Relaxed structures from a DFT study of a Si dangling bond (backed by three N) near the interface of SiO2 on Si3N4

They can include metastable forms and reference structures, such as a clean host or a free molecule. Learned potentials proposed many of the starting structures, and made any amorphous part.

A periodic cell (H10N81O75Si97, charge -1), relaxed in r2SCAN:
263
Lattice="11.3 0 0 0 11.3 0 0.0291 0.0511 25.4063" pbc="T T T"
O 6.3 10.146 0.136
Si 6.867 8.626 0.241
N 1.791 6.469 0.342
Si 3.213 9.732 0.315
O 10.502 10.587 0.318
O 9 5.902 0.362
N 10.714 7.862 0.421
Si 9.625 2.248 0.689
O 4.995 5.92 0.78
N 4.185 8.363 0.809
O 11.083 2.939 0.921
N 1.672 9.267 0.878
Si 1.152 2.007 1.054
Si 6.125 4.797 1.084
N 3.776 11.147 1.091
N 8.302 3.1 1.293
Si 3.477 3.825 1.324
Si 5.508 10.913 1.288
Si 10.008 6.615 1.414
N 6.267 1.042 1.618
O 2.558 2.53 1.658
N 5.088 3.51 1.721
N 9.257 0.863 1.818
N 6.63 7.961 1.82
Si 10.619 11.124 1.887
N 11.201 5.501 1.996
Si 1.524 6.128 1.967
Si 7.773 1.598 2.083
N 0.678 0.874 2.211
N 2.712 4.955 2.333
N 7.11 5.284 2.426
Si 5.031 8.41 2.374
Si 1.309 9.193 2.586
Si 5.513 2.154 2.735
Si 8.035 3.895 2.81
N 10.98 9.763 2.848
N 5.208 10.048 2.796
N 9.15 7.111 2.896
Si 3.76 11.018 2.901
Si 7.393 6.926 2.956
H 10.267 9.05 2.96
N 1.476 7.537 3.074
N 7.073 2.551 3.415
Si 10.979 4.61 3.457
H 3.619 6.873 3.451
N 2.386 10.181 3.517
N 4.307 1.262 3.636
N 0.876 3.415 3.732
N 9.489 3.844 3.742
N 4.407 7.461 3.671
Si 0.719 1.681 3.841
Si 2.383 4.228 3.853
H 9.739 1.887 4.106
N 10.464 1.269 4.436
Si 9.658 6.722 4.542
N 11.161 5.991 4.634
N 6.819 7.378 4.576
N 2.419 5.657 4.733
Si 1.347 6.91 4.731
N 1.968 1.134 4.909
N 3.429 3.506 4.988
Si 3.542 1.841 5.148
N 8.437 5.558 5.111
Si 1.918 10.707 5.131
H 7.406 2.461 5.237
Si 5.233 7.183 5.155
Si 9.028 4.025 5.468
N 0.328 10.405 5.664
Si 10.277 0.3 5.776
N 9.266 7.781 5.847
Si 7.782 6.85 5.926
N 8.067 2.717 5.978
Si 3.313 4.964 5.964
N 4.876 5.633 6.008
N 1.838 7.692 6.213
N 3.097 10.138 6.247
N 8.909 10.677 6.261
H 10.858 5.008 6.372
N 5.04 8.232 6.546
N 4.225 1.516 6.686
N 10.179 4.313 6.659
Si 3.34 8.537 6.8
Si 9.289 9.087 6.902
Si 4.588 11.009 6.856
N 10.732 0.856 7.302
N 2.277 5.161 7.371
Si 5.792 5.264 7.438
N 6.995 6.558 7.397
Si 0.364 10.639 7.372
Si 7.472 2.506 7.579
N 6.071 3.551 7.675
Si 1.824 6.787 7.739
N 7.699 9.151 7.746
Si 7.935 10.897 7.72
Si 6.309 8.155 7.835
N 10.759 9.287 7.947
N 6.812 0.909 7.951
N 1.622 0.207 8.15
Si 4.675 2.521 8.07
N 0.589 3.156 8.277
Si 10.263 3.801 8.251
N 3.152 7.688 8.328
Si 0.529 1.489 8.406
N 8.944 2.728 8.516
Si 1.965 4.055 8.633
N 4.207 10.82 8.723
N 4.889 5.545 8.847
N 3.272 3.083 8.884
N 0.576 6.947 8.941
Si 5.629 0.351 9.228
N 8.87 11.161 9.164
Si 0.236 8.608 9.296
Si 4.289 7.019 9.437
Si 2.618 10.961 9.412
N 5.611 8.144 9.46
Si 9.402 1.454 9.574
N 10.215 4.872 9.593
H 5.243 4.967 9.601
N 5.099 1.852 9.723
N 1.682 9.547 9.867
N 11.079 1.268 9.969
N 1.707 4.83 10.169
H 9.402 4.758 10.181
Si 0.246 5.742 10.204
N 6.468 10.645 10.296
Si 3.568 2.288 10.414
N 2.397 1.005 10.682
Si 8.051 11.173 10.655
Si 5.853 9.146 10.828
N 10.891 8.681 10.889
N 8.435 1.573 10.975
N 3.857 6.501 11.038
H 8.781 7.04 11.06
Si 0.664 0.874 11.361
Si 2.924 5.023 11.352
Si 1.162 9.22 11.46
N 3.674 3.482 11.715
N 11.161 6.249 11.847
Si 9.967 7.539 11.767
O 7.018 8.738 11.935
N 4.456 9.186 11.915
N 8.7 10.748 12.223
Si 3.753 7.65 12.313
N 0.932 10.68 12.281
N 2.025 8.021 12.412
Si 9.079 1.162 12.48
N 10.775 1.602 12.597
O 2.23 5.418 12.787
O 5.621 4.751 12.931
Si 1.146 6.615 12.936
Si 7.423 9.945 12.988
N 6.078 11.075 13.039
Si 4.535 3.549 13.245
N 9.624 8.168 13.327
Si 4.598 10.258 13.309
H 10.171 9.008 13.496
O 3.25 11.139 13.539
O 5.418 2.261 13.609
O 8.05 1.629 13.681
N 4.655 7.062 13.757
Si 1.684 10.754 13.799
Si 6.012 5.977 13.911
O 7.465 6.761 13.908
Si 6.511 1.153 13.959
Si 0.113 1.897 14.124
O 1.209 3.079 14.172
O 0.833 6.875 14.524
Si 8.42 7.961 14.52
O 0.901 0.571 14.636
O 3.612 3.76 14.619
N 7.569 9.456 14.645
O 1.504 9.436 14.694
N 4.842 9.561 14.902
O 10.275 2.227 15.21
Si 4.515 7.932 15.243
O 6.194 5.174 15.326
Si 2.255 3.296 15.402
O 6.392 0.543 15.479
Si 1.526 8.022 15.456
Si 6.286 10.201 15.624
O 3.047 7.637 15.838
O 9.119 7.786 15.971
O 2.437 1.878 16.234
O 5.629 7.416 16.339
O 1.523 4.358 16.449
Si 6.331 5.987 16.711
Si 10.252 2.008 16.801
O 10.496 5.787 16.819
O 0.814 8.232 16.889
O 8.758 1.556 17.151
Si 9.305 6.798 17.231
O 6.17 9.965 17.241
O 0.091 0.969 17.264
O 7.825 6.112 17.337
Si 1.698 0.9 17.354
Si 0.213 4.671 17.399
O 1.974 10.575 17.474
O 10.587 3.368 17.577
O 5.475 5.146 17.756
Si 1.22 9.256 18.092
O 4.694 2.796 18.361
Si 7.983 1.793 18.538
O 7.288 3.259 18.587
Si 5.844 10.774 18.611
O 6.841 0.71 18.71
O 2.268 1.576 18.72
Si 5.809 3.916 18.732
O 9.681 7.508 18.657
O 11.097 9.714 18.73
O 4.386 0.165 18.751
O 0.605 5.129 18.888
Si 3.834 1.648 19.118
O 2.094 8.408 19.196
Si 9.988 8.848 19.539
O 9.064 1.494 19.695
O 8.567 9.578 19.766
O 6.04 9.843 19.932
O 5.738 4.613 20.183
O 3.835 6.561 20.203
Si 0.741 4.98 20.491
Si 2.507 7.475 20.479
O 3.93 2.117 20.662
O 1.843 3.813 20.705
O 1.317 6.445 20.936
Si 7.378 9.841 20.853
O 10.615 8.743 21.046
Si 4.836 5.612 21.082
Si 8.979 0.991 21.232
O 10.655 4.548 21.275
Si 3.131 3.243 21.501
O 7.675 11.326 21.488
O 10.25 0.063 21.596
O 2.889 8.456 21.722
O 8.96 2.41 22.017
O 3.986 4.544 21.965
O 5.793 6.537 21.971
O 7.278 8.708 22.006
Si 10.846 9.957 22.132
Si 10.043 3.552 22.45
O 1.125 10.263 22.36
O 2.654 2.453 22.801
Si 6.811 7.402 22.877
O 11.284 2.674 22.977
Si 2.191 9.204 22.968
O 8.091 6.482 23.272
O 10.13 9.463 23.488
Si 1.401 2.928 23.676
O 9.332 4.329 23.684
O 1.444 4.611 23.738
O 1.272 8.145 23.789
O 3.669 6.542 23.996
O 3.221 9.829 24.063
Si 8.329 5.359 24.437
N 6.105 7.788 24.386
Si 2.532 5.5 24.578
H 9.521 1.822 24.72
O 1.496 1.864 24.895
O 6.916 4.761 25.011
Si 4.696 7.166 25.129
Si 9.959 9.267 25.084
O 3.349 4.232 25.178
O 8.437 8.883 25.327
Si 1.072 7.99 25.386

A periodic cell (H10N81O75Si97, net moment 1 μB), relaxed in r2SCAN:
263
Lattice="11.3 0 0 0 11.3 0 0.0291 0.0511 25.4063" pbc="T T T"
O 6.305 10.149 0.131
Si 6.873 8.629 0.235
N 1.798 6.473 0.338
Si 3.214 9.737 0.302
O 10.509 10.59 0.314
O 9.003 5.901 0.364
N 10.721 7.866 0.42
Si 9.635 2.256 0.678
O 4.993 5.932 0.786
N 4.189 8.372 0.807
O 11.088 2.949 0.929
N 1.676 9.271 0.871
Si 1.157 2.017 1.049
Si 6.125 4.809 1.077
N 3.777 11.153 1.082
N 8.307 3.103 1.281
Si 3.481 3.833 1.318
Si 5.511 10.92 1.275
Si 10.014 6.618 1.404
N 6.269 1.048 1.607
O 2.561 2.54 1.662
N 5.091 3.52 1.718
N 9.265 0.871 1.817
N 6.631 7.971 1.823
Si 10.623 11.128 1.877
N 11.21 5.508 1.995
Si 1.532 6.133 1.959
Si 7.779 1.601 2.067
N 0.681 0.883 2.21
N 2.722 4.964 2.335
N 7.113 5.289 2.424
Si 5.034 8.423 2.367
Si 1.308 9.193 2.57
Si 5.521 2.165 2.718
Si 8.041 3.9 2.793
N 10.984 9.772 2.849
N 5.21 10.062 2.794
Si 7.399 6.932 2.948
N 9.155 7.11 2.896
H 10.272 9.055 2.945
Si 3.76 11.024 2.88
N 1.481 7.543 3.072
N 7.08 2.554 3.405
Si 10.987 4.614 3.448
H 3.627 6.894 3.47
N 2.389 10.184 3.507
N 4.309 1.272 3.627
N 0.886 3.424 3.739
N 9.496 3.846 3.728
N 4.407 7.495 3.685
Si 0.714 1.693 3.826
Si 2.393 4.241 3.851
H 9.726 1.852 4.079
N 10.469 1.275 4.442
Si 9.661 6.715 4.534
N 11.166 5.993 4.638
N 6.832 7.382 4.58
N 2.421 5.667 4.734
Si 1.347 6.918 4.722
N 1.963 1.14 4.903
N 3.444 3.521 4.999
Si 3.532 1.855 5.108
N 8.44 5.547 5.113
Si 1.899 10.713 5.095
H 7.419 2.448 5.192
Si 5.248 7.222 5.156
Si 9.032 4.01 5.448
N 0.333 10.4 5.669
Si 10.283 0.3 5.773
Si 7.79 6.839 5.924
N 9.273 7.769 5.851
N 8.068 2.695 5.95
Si 3.312 4.987 5.965
N 4.864 5.684 6.031
N 1.856 7.699 6.212
N 3.087 10.141 6.234
N 8.921 10.67 6.267
H 10.862 4.979 6.362
N 5.08 8.308 6.548
N 10.18 4.284 6.645
N 4.191 1.513 6.683
Si 3.361 8.52 6.798
Si 9.299 9.075 6.896
Si 4.312 11.102 6.989
N 10.736 0.847 7.305
N 2.279 5.164 7.375
Si 5.795 5.268 7.436
N 7.005 6.552 7.401
Si 0.36 10.633 7.376
Si 7.465 2.475 7.537
N 6.062 3.535 7.639
Si 1.828 6.789 7.743
Si 7.978 10.886 7.741
N 7.707 9.152 7.753
N 6.78 0.846 7.89
Si 6.335 8.139 7.859
N 10.76 9.282 7.953
Si 4.675 2.543 8.086
N 1.627 0.199 8.156
Si 10.249 3.787 8.24
N 0.583 3.15 8.274
N 3.175 7.679 8.322
Si 0.525 1.486 8.412
N 8.919 2.709 8.502
Si 1.955 4.054 8.632
N 4.197 10.832 8.729
N 3.263 3.075 8.88
N 4.908 5.532 8.858
N 0.584 6.946 8.946
Si 5.654 0.356 9.235
N 8.868 11.173 9.186
Si 0.232 8.6 9.306
Si 4.301 7.007 9.447
N 5.62 8.14 9.469
Si 2.582 10.96 9.454
Si 9.396 1.467 9.596
N 10.216 4.851 9.586
H 5.279 4.971 9.618
N 5.102 1.853 9.708
N 1.684 9.536 9.879
N 11.079 1.268 9.976
H 9.358 4.84 10.119
N 1.703 4.82 10.168
Si 0.241 5.731 10.207
N 6.466 10.642 10.299
Si 3.568 2.29 10.421
N 2.402 0.995 10.684
Si 8.049 11.177 10.679
Si 5.859 9.137 10.848
N 10.887 8.679 10.895
N 8.429 1.58 10.992
N 3.855 6.494 11.039
H 8.781 7.036 11.055
Si 0.642 0.866 11.382
Si 2.921 5.018 11.355
Si 1.157 9.209 11.476
N 3.674 3.476 11.712
N 11.157 6.244 11.843
Si 9.961 7.533 11.775
O 7.032 8.74 11.938
N 4.456 9.181 11.914
N 8.7 10.753 12.237
Si 3.753 7.642 12.32
N 0.933 10.675 12.285
N 2.023 8.009 12.408
Si 9.075 1.168 12.502
N 10.774 1.601 12.605
O 2.224 5.409 12.785
O 5.613 4.747 12.928
Si 1.141 6.606 12.941
Si 7.428 9.941 13.007
N 6.08 11.069 13.038
Si 4.535 3.544 13.255
N 9.615 8.163 13.33
Si 4.6 10.253 13.319
H 10.183 8.984 13.519
O 3.251 11.136 13.532
O 5.415 2.251 13.6
O 8.044 1.629 13.695
N 4.652 7.057 13.755
Si 1.688 10.749 13.809
Si 6.01 5.97 13.915
O 7.459 6.758 13.902
Si 6.505 1.147 13.97
Si 0.115 1.896 14.139
O 1.216 3.071 14.171
O 0.827 6.871 14.523
Si 8.415 7.95 14.53
O 0.897 0.563 14.638
O 3.611 3.755 14.619
O 1.511 9.423 14.686
N 7.566 9.448 14.657
N 4.839 9.553 14.903
O 10.274 2.226 15.213
Si 4.512 7.923 15.247
O 6.193 5.165 15.324
Si 2.255 3.29 15.411
O 6.381 0.533 15.484
Si 1.523 8.014 15.463
Si 6.279 10.191 15.64
O 3.045 7.623 15.837
O 9.121 7.776 15.972
O 2.435 1.87 16.234
O 5.633 7.408 16.331
O 1.521 4.355 16.448
Si 6.331 5.976 16.714
Si 10.248 2.005 16.809
O 10.498 5.783 16.821
O 0.81 8.231 16.888
O 8.753 1.555 17.149
Si 9.306 6.79 17.237
O 0.088 0.965 17.262
O 7.825 6.104 17.334
O 6.157 9.954 17.251
Si 1.696 0.896 17.362
Si 0.214 4.667 17.405
O 1.972 10.572 17.472
O 10.588 3.365 17.582
O 5.469 5.141 17.754
Si 1.217 9.254 18.095
O 4.688 2.793 18.36
Si 7.977 1.79 18.538
O 7.282 3.256 18.583
Si 5.836 10.771 18.621
O 6.837 0.704 18.705
O 2.264 1.575 18.725
Si 5.803 3.912 18.733
O 9.678 7.504 18.66
O 11.093 9.711 18.729
O 4.379 0.162 18.756
O 0.609 5.128 18.89
Si 3.831 1.646 19.122
O 2.094 8.404 19.193
Si 9.985 8.846 19.54
O 9.06 1.495 19.694
O 8.564 9.577 19.766
O 6.035 9.841 19.94
O 5.737 4.611 20.182
O 3.839 6.562 20.202
Si 0.744 4.981 20.494
Si 2.51 7.474 20.476
O 3.932 2.118 20.664
O 1.843 3.813 20.711
O 1.321 6.446 20.938
Si 7.378 9.843 20.855
O 10.614 8.744 21.045
Si 4.838 5.612 21.081
Si 8.976 0.993 21.23
O 10.656 4.551 21.278
Si 3.135 3.245 21.502
O 7.673 11.328 21.489
O 10.248 0.067 21.596
O 2.893 8.46 21.716
O 8.959 2.413 22.017
O 3.987 4.548 21.969
O 5.797 6.535 21.973
O 7.282 8.711 22.011
Si 10.845 9.961 22.126
Si 10.043 3.553 22.446
O 1.123 10.267 22.359
O 2.66 2.455 22.804
Si 6.815 7.403 22.872
O 11.282 2.674 22.979
Si 2.193 9.209 22.956
O 8.097 6.487 23.274
O 10.131 9.464 23.486
Si 1.402 2.93 23.668
O 9.334 4.326 23.688
O 1.445 4.613 23.738
O 1.277 8.147 23.782
O 3.673 6.549 23.993
O 3.223 9.832 24.056
Si 8.334 5.362 24.432
N 6.111 7.789 24.387
Si 2.536 5.503 24.567
H 9.541 1.82 24.713
O 1.498 1.869 24.894
O 6.917 4.77 25.011
Si 4.7 7.172 25.124
Si 9.963 9.27 25.077
O 3.355 4.239 25.175
O 8.444 8.886 25.343
Si 1.077 7.992 25.375

A periodic cell (H10N81O75Si97, net moment 1 μB), relaxed in r2SCAN:
263
Lattice="11.3 0 0 0 11.3 0 0.0291 0.0511 25.4063" pbc="T T T"
O 6.332 10.111 0.11
Si 6.9 8.59 0.224
N 1.816 6.439 0.332
Si 3.242 9.7 0.294
O 10.546 10.556 0.313
O 9.021 5.887 0.364
N 10.747 7.838 0.419
Si 9.673 2.225 0.674
O 5.018 5.897 0.78
N 4.216 8.334 0.789
O 11.126 2.92 0.92
N 1.706 9.228 0.868
Si 1.195 1.989 1.042
Si 6.153 4.779 1.079
N 3.81 11.113 1.075
N 8.347 3.073 1.277
Si 3.507 3.815 1.332
Si 5.549 10.883 1.259
Si 10.038 6.593 1.407
N 6.306 1.012 1.591
O 2.59 2.517 1.666
N 5.12 3.487 1.714
N 9.304 0.838 1.815
N 6.661 7.925 1.804
Si 10.664 11.095 1.874
N 11.231 5.482 1.999
Si 1.555 6.101 1.958
Si 7.814 1.567 2.057
N 0.716 0.857 2.206
N 2.754 4.955 2.346
Si 5.063 8.375 2.348
N 7.142 5.259 2.427
Si 1.343 9.128 2.565
Si 5.553 2.126 2.706
Si 8.073 3.869 2.787
N 5.254 10.011 2.773
Si 7.428 6.907 2.95
N 9.185 7.095 2.897
N 11.028 9.738 2.851
Si 3.808 10.966 2.867
H 10.307 9.031 2.956
N 1.529 7.488 3.085
N 7.112 2.517 3.393
H 3.691 6.809 3.443
Si 11.019 4.601 3.464
N 2.431 10.123 3.491
N 4.362 1.196 3.609
N 0.923 3.414 3.744
N 9.52 3.838 3.736
N 4.427 7.462 3.666
Si 0.742 1.691 3.807
Si 2.448 4.231 3.867
H 9.765 1.886 4.094
N 10.498 1.282 4.437
Si 9.7 6.715 4.538
N 11.201 5.98 4.647
N 6.852 7.388 4.569
Si 1.422 6.854 4.75
N 2.471 5.584 4.839
N 1.987 1.101 4.874
N 3.563 3.464 4.88
Si 3.569 1.812 5.046
Si 1.897 10.673 5.031
N 8.468 5.56 5.116
Si 5.261 7.212 5.147
H 7.464 2.42 5.168
Si 9.041 4.016 5.447
N 0.342 10.399 5.659
Si 10.304 0.318 5.768
N 9.297 7.789 5.843
N 8.098 2.68 5.935
Si 7.807 6.855 5.915
N 4.905 5.699 6.016
Si 3.415 4.819 6.078
N 1.887 7.723 6.203
N 3.05 10.183 6.253
N 8.947 10.704 6.278
H 10.869 4.985 6.375
N 5.095 8.345 6.523
N 4.074 1.539 6.714
N 10.179 4.293 6.652
Si 3.394 8.551 6.802
Si 9.3 9.096 6.883
Si 3.387 0.134 7.338
N 10.823 0.842 7.303
N 2.237 5.202 7.429
Si 5.818 5.286 7.419
N 7.026 6.587 7.4
Si 0.382 10.619 7.356
Si 7.459 2.471 7.514
N 6.129 3.574 7.637
Si 1.827 6.823 7.744
N 7.712 9.176 7.733
Si 7.969 10.907 7.731
N 6.759 0.84 7.816
Si 6.337 8.161 7.838
Si 4.558 2.793 7.979
N 10.772 9.309 7.963
N 1.748 0.238 8.153
N 0.539 3.185 8.319
Si 10.212 3.815 8.25
N 3.17 7.731 8.333
Si 0.54 1.535 8.429
N 8.93 2.687 8.484
Si 1.9 4.114 8.679
N 4.103 10.9 8.799
N 3.143 3.064 8.939
N 4.936 5.56 8.86
N 0.579 6.987 8.972
Si 5.615 0.457 9.147
N 8.847 11.189 9.184
Si 0.198 8.616 9.332
Si 4.301 7.032 9.438
N 5.605 8.189 9.45
Si 9.405 1.465 9.589
N 5.083 1.954 9.635
N 10.173 4.895 9.587
H 5.342 5.033 9.628
Si 2.568 10.965 9.661
N 1.622 9.579 9.93
N 11.105 1.21 9.968
H 9.305 4.909 10.104
N 1.646 4.849 10.223
Si 0.201 5.769 10.224
N 6.4 10.727 10.257
Si 3.579 2.327 10.432
Si 7.992 11.227 10.662
N 2.396 1.012 10.785
Si 5.817 9.21 10.814
N 10.831 8.699 10.91
N 8.436 1.62 10.978
N 3.829 6.526 11.03
H 8.73 7.046 11.087
Si 0.616 0.88 11.427
Si 2.895 5.047 11.369
Si 1.087 9.218 11.522
N 3.657 3.51 11.728
Si 9.914 7.549 11.796
N 11.115 6.269 11.866
O 6.986 8.8 11.906
N 4.409 9.23 11.896
N 8.65 10.792 12.22
Si 3.726 7.677 12.308
N 0.881 10.686 12.325
N 1.987 8.028 12.419
Si 9.045 1.196 12.496
N 10.749 1.628 12.612
O 2.21 5.442 12.806
O 5.595 4.782 12.924
Si 1.11 6.622 12.957
Si 7.387 9.976 12.997
N 6.041 11.107 13.038
Si 4.515 3.582 13.264
N 9.585 8.207 13.338
Si 4.564 10.285 13.321
H 10.141 9.038 13.51
O 5.393 2.289 13.615
O 3.21 11.158 13.552
O 8.016 1.66 13.689
N 4.634 7.097 13.741
Si 1.653 10.765 13.842
Si 5.992 6.008 13.903
O 7.438 6.8 13.888
Si 6.477 1.178 13.974
Si 0.089 1.921 14.151
O 1.202 3.083 14.171
O 0.792 6.887 14.537
Si 8.386 7.987 14.535
O 3.591 3.789 14.63
N 7.535 9.482 14.648
O 0.856 0.582 14.659
O 1.479 9.437 14.709
N 4.812 9.58 14.904
O 10.248 2.255 15.223
Si 4.49 7.947 15.242
O 6.182 5.199 15.309
Si 2.238 3.306 15.416
O 6.358 0.561 15.487
Si 1.499 8.022 15.476
Si 6.254 10.219 15.64
O 3.025 7.633 15.83
O 9.089 7.801 15.976
O 2.424 1.882 16.231
O 5.607 7.427 16.328
O 1.489 4.36 16.452
Si 6.309 5.995 16.707
Si 10.23 2.018 16.818
O 10.473 5.797 16.819
O 0.798 8.233 16.906
O 8.744 1.537 17.157
Si 9.283 6.807 17.236
O 6.151 9.968 17.248
O 0.081 0.989 17.268
O 7.801 6.125 17.336
Si 1.688 0.908 17.362
Si 0.183 4.679 17.41
O 1.959 10.582 17.469
O 10.549 3.381 17.592
O 5.454 5.137 17.734
Si 1.214 9.263 18.105
O 4.688 2.784 18.335
Si 7.969 1.787 18.544
O 7.279 3.255 18.565
Si 5.83 10.769 18.629
O 6.825 0.708 18.722
O 2.264 1.581 18.723
Si 5.799 3.908 18.711
O 9.666 7.516 18.656
O 11.091 9.723 18.738
O 4.37 0.153 18.756
O 0.589 5.134 18.893
Si 3.833 1.645 19.111
O 2.098 8.412 19.194
Si 9.981 8.852 19.54
O 9.051 1.494 19.702
O 8.564 9.588 19.764
O 6.035 9.835 19.944
O 5.733 4.603 20.161
O 3.846 6.559 20.189
Si 0.749 4.977 20.494
Si 2.518 7.47 20.471
O 3.949 2.122 20.648
O 1.855 3.812 20.696
O 1.33 6.442 20.934
Si 7.379 9.837 20.859
O 10.612 8.734 21.042
Si 4.845 5.606 21.067
Si 8.979 0.983 21.237
O 10.672 4.537 21.287
Si 3.146 3.242 21.49
O 7.675 11.319 21.5
O 10.252 0.052 21.595
O 2.909 8.451 21.711
O 8.974 2.4 22.028
O 3.995 4.544 21.96
O 5.816 6.521 21.952
O 7.3 8.692 22.003
Si 10.853 9.947 22.125
O 1.133 10.248 22.354
Si 10.065 3.533 22.454
O 2.677 2.436 22.785
Si 6.838 7.376 22.859
O 11.304 2.647 22.976
Si 2.205 9.193 22.952
O 8.117 6.454 23.261
O 10.148 9.444 23.485
Si 1.426 2.902 23.663
O 9.367 4.305 23.701
O 1.47 4.584 23.732
O 1.295 8.123 23.775
O 3.696 6.512 23.987
O 3.237 9.813 24.049
Si 8.357 5.34 24.433
N 6.137 7.751 24.375
Si 2.559 5.471 24.567
H 9.576 1.786 24.712
O 1.535 1.84 24.886
O 6.945 4.74 25.012
Si 4.727 7.134 25.113
Si 9.99 9.241 25.076
O 3.37 4.21 25.186
O 8.472 8.857 25.337
Si 1.1 7.957 25.367
